Relaxed crystal structures

Ba2GaSe4 (P21/c), relaxed in r2SCAN+rVV10:
{"group": "P2_1/c", "cell": {"a": 13.229, "b": 6.438, "c": 20.62, "beta": 104.36}, "sites": [["Ba", "4e", 0.0264, 0.2316, 0.1873], ["Ba", "4e", 0.1188, 0.2373, 0.4621], ["Ba", "4e", 0.3534, 0.7437, 0.451], ["Ba", "4e", 0.3929, 0.2353, 0.2839], ["Ga", "4e", 0.1964, 0.6826, 0.6], ["Ga", "4e", 0.3858, 0.1767, 0.5982], ["Se", "4e", 0.0809, 0.7264, 0.1653], ["Se", "4e", 0.1092, 0.7355, 0.4823], ["Se", "4e", 0.1868, 0.049, 0.3255], ["Se", "4e", 0.1879, 0.0795, 0.8248], ["Se", "4e", 0.2289, 0.1893, 0.1261], ["Se", "4e", 0.3727, 0.6953, 0.1161], ["Se", "4e", 0.3844, 0.2461, 0.4852], ["Se", "4e", 0.4571, 0.7354, 0.3214]]}

Ba2GaTe4 (P21/c), relaxed in r2SCAN+rVV10:
{"group": "P2_1/c", "cell": {"a": 14.116, "b": 6.858, "c": 22.144, "beta": 104.39}, "sites": [["Ba", "4e", 0.0261, 0.2334, 0.1883], ["Ba", "4e", 0.1218, 0.241, 0.4615], ["Ba", "4e", 0.3519, 0.7456, 0.4499], ["Ba", "4e", 0.3904, 0.2347, 0.2802], ["Ga", "4e", 0.1969, 0.671, 0.5989], ["Ga", "4e", 0.3881, 0.1641, 0.598], ["Te", "4e", 0.0777, 0.7301, 0.1644], ["Te", "4e", 0.1074, 0.7391, 0.4809], ["Te", "4e", 0.1876, 0.0346, 0.3235], ["Te", "4e", 0.1902, 0.0586, 0.8225], ["Te", "4e", 0.2255, 0.2078, 0.1249], ["Te", "4e", 0.3786, 0.7153, 0.1145], ["Te", "4e", 0.385, 0.2467, 0.4834], ["Te", "4e", 0.4533, 0.7371, 0.3194]]}

Ba2AlSe4 (P21/c), relaxed in r2SCAN+rVV10:
{"group": "P2_1/c", "cell": {"a": 13.246, "b": 6.435, "c": 20.542, "beta": 104.23}, "sites": [["Ba", "4e", 0.0269, 0.2309, 0.1879], ["Ba", "4e", 0.1176, 0.2353, 0.4612], ["Ba", "4e", 0.3532, 0.7424, 0.4512], ["Ba", "4e", 0.3952, 0.2342, 0.2867], ["Al", "4e", 0.1958, 0.6836, 0.6001], ["Al", "4e", 0.384, 0.1793, 0.5983], ["Se", "4e", 0.0823, 0.7255, 0.166], ["Se", "4e", 0.1094, 0.7335, 0.4834], ["Se", "4e", 0.1878, 0.0476, 0.3258], ["Se", "4e", 0.1881, 0.0807, 0.825], ["Se", "4e", 0.2294, 0.1844, 0.126], ["Se", "4e", 0.3695, 0.689, 0.1161], ["Se", "4e", 0.3848, 0.2451, 0.4859], ["Se", "4e", 0.4601, 0.7336, 0.3224]]}

Sr2GaSe4 (P21/c), relaxed in r2SCAN+rVV10:
{"group": "P2_1/c", "cell": {"a": 12.745, "b": 6.164, "c": 20.088, "beta": 104.65}, "sites": [["Sr", "4e", 0.0253, 0.2349, 0.1877], ["Sr", "4e", 0.1219, 0.2384, 0.4606], ["Sr", "4e", 0.3528, 0.7424, 0.4482], ["Sr", "4e", 0.3907, 0.2349, 0.2809], ["Ga", "4e", 0.1976, 0.6737, 0.5994], ["Ga", "4e", 0.3891, 0.1644, 0.5986], ["Se", "4e", 0.0741, 0.7307, 0.1631], ["Se", "4e", 0.109, 0.7373, 0.4788], ["Se", "4e", 0.1877, 0.0429, 0.3226], ["Se", "4e", 0.1901, 0.0673, 0.8215], ["Se", "4e", 0.2226, 0.2149, 0.1248], ["Se", "4e", 0.3829, 0.7244, 0.111], ["Se", "4e", 0.3844, 0.2458, 0.4829], ["Se", "4e", 0.4512, 0.7387, 0.3165]]}

Ba2InSe4 (P21/c), relaxed in r2SCAN+rVV10:
{"group": "P2_1/c", "cell": {"a": 13.508, "b": 6.483, "c": 20.859, "beta": 104.5}, "sites": [["Ba", "4e", 0.0231, 0.2365, 0.189], ["Ba", "4e", 0.1209, 0.2368, 0.4603], ["Ba", "4e", 0.3499, 0.7387, 0.4464], ["Ba", "4e", 0.3899, 0.2371, 0.2835], ["In", "4e", 0.1972, 0.6779, 0.6032], ["In", "4e", 0.3917, 0.1669, 0.5981], ["Se", "4e", 0.0699, 0.7323, 0.1688], ["Se", "4e", 0.1053, 0.7362, 0.4779], ["Se", "4e", 0.1875, 0.0532, 0.324], ["Se", "4e", 0.1889, 0.078, 0.824], ["Se", "4e", 0.2218, 0.2255, 0.127], ["Se", "4e", 0.3851, 0.7356, 0.1102], ["Se", "4e", 0.3868, 0.2429, 0.478], ["Se", "4e", 0.4467, 0.7394, 0.3135]]}

Ca2GaSe4 (P21/c), relaxed in r2SCAN+rVV10:
{"group": "P2_1/c", "cell": {"a": 12.449, "b": 5.927, "c": 19.561, "beta": 105.16}, "sites": [["Ca", "4e", 0.0252, 0.2383, 0.1861], ["Ca", "4e", 0.1376, 0.2399, 0.4552], ["Ca", "4e", 0.3547, 0.7408, 0.4466], ["Ca", "4e", 0.3904, 0.2354, 0.2789], ["Ga", "4e", 0.196, 0.6707, 0.5959], ["Ga", "4e", 0.3903, 0.1585, 0.5982], ["Se", "4e", 0.0631, 0.7355, 0.1565], ["Se", "4e", 0.1206, 0.7393, 0.471], ["Se", "4e", 0.1886, 0.0369, 0.3161], ["Se", "4e", 0.1922, 0.058, 0.8146], ["Se", "4e", 0.2155, 0.2325, 0.1204], ["Se", "4e", 0.389, 0.743, 0.1086], ["Se", "4e", 0.3876, 0.2449, 0.4795], ["Se", "4e", 0.4485, 0.7412, 0.3121]]}
